Relaxed structures: Fd-3m PrMg2(111) on Fd-3m LaMg2(111)

1 cell of PrMg2(111) on 1 of LaMg2(111), with [1-10] along [10-1]; the film is strained by +0.8% and +0.8% in the plane and −0.6% along its normal. The learned potential PET-MAD placed the film on the substrate, for up to three pairs of terminations. DFT then relaxed up to 6 Å on each side of the interface, with the rest of the substrate held and the rest of the film rigid, and the same atoms of each slab alone.

The interface (6 La, 24 Mg and 6 Pr atoms), relaxed in r2SCAN+rVV10:
36
Lattice="6.1934 0 0 -3.0967 5.3637 0 0 0 40.96" pbc="T T F"
La 3.088 5.355 6.574
Mg -0.007 3.571 6.898
La 3.099 1.789 7.669
Mg 0.001 1.787 9.511
Mg -1.55 4.466 9.516
Mg 1.547 4.468 9.511
La 3.097 1.788 11.395
Mg 0 0 12.027
La 0 3.576 12.659
Mg 1.548 0.894 14.556
Mg 4.645 0.894 14.556
Mg 3.097 3.576 14.556
La -0.004 3.579 16.351
Mg 3.101 1.787 17.081
La 0.005 0 17.724
Mg -1.515 2.703 19.572
Mg 1.522 2.701 19.57
Mg 0.002 5.33 19.573
Pr 0.007 0 21.397
Mg 3.105 1.789 22.038
Pr -0.001 3.583 22.735
Mg 1.559 0.892 24.537
Mg 4.661 0.891 24.545
Mg 3.109 3.577 24.537
Pr 0.025 3.569 26.427
Mg -3.077 5.359 27.033
Pr 3.117 1.78 27.668
Mg 0.02 1.782 29.53
Mg -1.531 4.463 29.523
Mg 1.571 4.46 29.526
Pr 3.111 1.784 31.459
Mg 0.014 3.565 32.003
Pr 3.101 5.352 32.666
Mg 0.008 5.343 34.45
Mg -1.536 2.674 34.452
Mg 1.548 2.671 34.454

The strained slab of Fd-3m PrMg2(111) alone (12 Mg and 6 Pr atoms), relaxed in r2SCAN+rVV10:
18
Lattice="6.1934 0 0 -3.0967 5.3637 0 0 0 25.92" pbc="T T F"
Pr -3.026 5.34 6.544
Mg 3.123 1.789 6.861
Pr -0.036 3.614 7.631
Mg 1.566 0.91 9.454
Mg 4.66 0.902 9.457
Mg 3.107 3.577 9.454
Pr 0.042 3.567 11.359
Mg 0.024 0.003 11.968
Pr 3.121 1.788 12.603
Mg 0.024 1.789 14.465
Mg -1.527 4.471 14.458
Mg 1.575 4.468 14.461
Pr 3.115 1.791 16.394
Mg 0.018 3.572 16.938
Pr -3.088 5.359 17.601
Mg -1.532 2.682 19.387
Mg 1.552 2.679 19.389
Mg 0.012 5.35 19.385

The interface (6 La, 24 Mg and 6 Pr atoms), relaxed in r2SCAN+rVV10:
36
Lattice="6.1934 0 0 -3.0967 5.3637 0 0 0 40.96" pbc="T T F"
Mg 1.529 2.679 6.591
Mg 4.638 2.681 6.593
Mg -0.012 5.352 6.595
La 3.082 5.359 8.383
Mg -0.005 3.571 9.039
La 3.091 1.791 9.591
Mg 0 1.788 11.515
Mg -1.548 4.47 11.515
Mg 1.548 4.47 11.515
La 3.097 1.788 13.411
Mg 0 0 14.043
La -0.002 3.579 14.654
Mg 1.541 0.9 16.557
Mg 4.645 0.897 16.551
Mg 3.091 3.584 16.557
La -0.011 3.586 18.379
Mg 3.095 1.795 19.083
La 0.004 0.006 19.728
Mg -1.515 2.707 21.585
Mg 1.524 2.705 21.587
Mg 0.003 5.335 21.585
Pr 0.008 0.006 23.414
Mg 3.11 1.79 24.044
Pr 0.01 3.576 24.749
Mg 1.567 0.891 26.546
Mg 4.659 0.894 26.542
Mg 3.112 3.576 26.549
Pr 0.016 3.574 28.404
Mg 0.015 0.002 29.038
Pr 3.113 1.786 29.674
Mg -1.534 4.466 31.544
Mg 1.563 4.463 31.547
Mg 0.013 1.786 31.552
Pr 3.115 1.787 33.372
Mg 0.009 3.57 34.154
Pr -3.091 5.353 34.484

The strained slab of Fd-3m PrMg2(111) alone (12 Mg and 6 Pr atoms), relaxed in r2SCAN+rVV10:
18
Lattice="6.1934 0 0 -3.0967 5.3637 0 0 0 25.92" pbc="T T F"
Mg 3.099 0.011 6.505
Mg 1.568 2.673 6.506
Mg 4.64 2.678 6.504
Pr 6.182 0.01 8.393
Mg 3.112 1.786 8.966
Pr 0.046 3.557 9.442
Mg 1.574 0.889 11.454
Mg 4.666 0.892 11.451
Mg 3.119 3.574 11.458
Pr 0.023 3.572 13.313
Mg 0.022 0 13.947
Pr 3.12 1.785 14.582
Mg 0.02 1.784 16.461
Mg -1.527 4.464 16.453
Mg 1.57 4.462 16.456
Pr 3.122 1.785 18.281
Mg 0.016 3.568 19.063
Pr -3.084 5.351 19.393

The interface (6 La, 24 Mg and 6 Pr atoms), relaxed in r2SCAN+rVV10:
36
Lattice="6.1934 0 0 -3.0967 5.3637 0 0 0 40.96" pbc="T T F"
Mg 1.529 2.679 6.761
Mg 4.638 2.681 6.763
Mg -0.012 5.352 6.765
La 3.082 5.359 8.553
Mg -0.005 3.571 9.21
La 3.091 1.791 9.762
Mg 0 1.788 11.685
Mg -1.548 4.47 11.685
Mg 1.548 4.47 11.685
La 3.097 1.788 13.581
Mg 0 0 14.213
La -0.006 3.573 14.799
Mg 1.546 0.912 16.739
Mg 4.636 0.908 16.735
Mg 3.09 3.552 16.71
La -0.005 3.631 18.59
Mg 3.098 1.815 19.412
La 3.087 5.122 19.689
Pr 0.01 2.193 21.578
Mg 3.089 0.129 21.831
Pr 3.095 3.683 22.663
Mg 1.552 1.031 24.467
Mg 4.645 1.028 24.46
Mg 0.002 3.748 24.508
Pr 3.093 3.738 26.374
Mg -0.002 1.933 26.973
Pr 3.097 0.144 27.608
Mg 0.003 0.145 29.466
Mg -1.549 2.826 29.469
Mg 1.547 2.824 29.462
Pr 3.091 0.14 31.398
Mg 3.096 3.713 31.943
Pr -0.003 1.916 32.605
Mg 3.093 1.925 34.391
Mg -1.556 4.594 34.394
Mg 1.554 4.597 34.389
